Relaxed surfaces of Th4Mg3Si2 (Amm2)

Miller indices refer to the conventional cell with roughly a = 4.1 Å, b = 4.0 Å, c = 28.9 Å. A slab's termination, or an adsorbate's site, needn't be the most stable one. Unless it was free, the lattice is the bulk crystal's, which may come from another functional.

A (110) slab (24 Mg, 16 Si and 32 Th atoms), relaxed in r2SCAN:
72
Lattice="5.8189 0 0 0 28.6874 0 0 0 25.6281" pbc="T T F"
Si 4.311 26.145 7.733
Si 4.288 13.443 7.754
Th 1.352 14.227 7.894
Th 1.336 25.271 7.858
Th 0.99 21.407 8.013
Th 3.951 23.014 8.045
Mg 3.844 19.414 8.124
Mg 3.979 16.326 8.201
Mg 0.904 17.793 8.245
Si 2.954 27.63 9.042
Si 2.951 11.939 9.065
Th 0.042 11.107 9.241
Th 0.051 28.42 9.178
Th 5.513 7.091 9.295
Mg 2.563 5.11 9.38
Th 2.681 8.714 9.351
Mg 2.655 1.991 9.463
Mg 5.433 3.433 9.505
Si 1.772 26.18 10.647
Si 1.768 13.444 10.69
Th 4.667 14.224 10.727
Mg 1.775 16.22 10.74
Th 1.71 23.106 10.738
Th 4.669 25.277 10.683
Mg 1.703 19.467 10.754
Th 4.626 21.286 10.801
Mg 4.654 17.786 10.931
Mg 0.566 1.865 12.002
Mg 0.451 5.132 12.007
Th 0.467 8.786 12.032
Th 3.424 10.987 12.043
Si 0.561 27.736 12.026
Th 3.477 28.541 11.991
Th 3.374 6.981 12.08
Si 0.527 11.89 12.082
Mg 3.416 3.444 12.183
Mg 2.291 17.787 13.445
Th 2.332 21.325 13.548
Si 5.18 26.234 13.546
Si 5.146 13.393 13.602
Th 2.23 14.197 13.637
Mg 5.141 16.208 13.626
Mg 5.256 19.476 13.621
Th 5.24 23.13 13.596
Th 2.283 25.331 13.585
Mg 1.053 3.442 14.697
Th 1.081 6.943 14.827
Mg 3.932 1.876 14.888
Mg 4.004 5.123 14.874
Th 3.997 8.763 14.89
Th 1.038 10.933 14.945
Si 3.939 27.788 14.938
Th 1.04 28.568 14.901
Si 3.935 11.836 14.981
Mg 0.274 17.776 16.123
Mg 3.052 16.335 16.165
Mg 3.144 19.454 16.248
Th 0.194 21.435 16.333
Th 3.026 23.058 16.277
Th 5.656 14.076 16.45
Th 5.665 25.451 16.387
Si 2.752 13.286 16.586
Si 2.756 26.282 16.563
Mg 1.728 1.982 17.427
Mg 4.803 3.45 17.383
Mg 1.863 5.07 17.504
Th 4.717 7.064 17.615
Th 1.756 8.671 17.583
Th 4.355 28.571 17.734
Th 4.371 10.927 17.77
Si 1.396 11.801 17.895
Si 1.419 27.787 17.874

A (111) slab (12 Mg, 8 Si and 16 Th atoms), relaxed in r2SCAN with the first 18 atoms held:
36
Lattice="5.8189 0 0 1.1862 14.4148 0 0 0 25.4265" pbc="T T F"
Si 4.096 13.483 10.655
Th 1.186 14.29 10.736
Mg 2.909 1.915 10.939
Mg 5.819 3.416 11.089
Mg 2.909 5.062 11.253
Th 5.819 6.922 11.438
Th 2.909 8.726 11.618
Th 5.819 10.942 11.839
Si 2.909 11.814 11.926
Si 1.723 13.199 13.501
Th 4.633 14.006 13.581
Mg 0.537 1.632 13.784
Mg 3.447 3.133 13.934
Mg 0.537 4.778 14.098
Th 3.447 6.638 14.284
Th 6.356 8.442 14.463
Th 3.447 10.658 14.684
Si 6.356 11.53 14.771
Si 6.638 13.736 7.718
Th 2.516 0.092 7.939
Mg 5.133 2.177 8.345
Mg 2.086 3.664 8.543
Mg 4.982 5.317 8.579
Th 2.118 7.284 8.744
Th 5.073 8.929 8.925
Si 5.314 12.132 8.92
Th 2.405 11.288 9.017
Mg 4.237 1.434 16.392
Th 2.251 13.652 16.408
Mg 1.411 2.905 16.479
Si 5.165 12.855 16.48
Mg 4.264 4.537 16.771
Th 1.282 6.521 17.017
Th 4.144 8.172 17.139
Th 0.952 10.407 17.49
Si 3.802 11.273 17.68
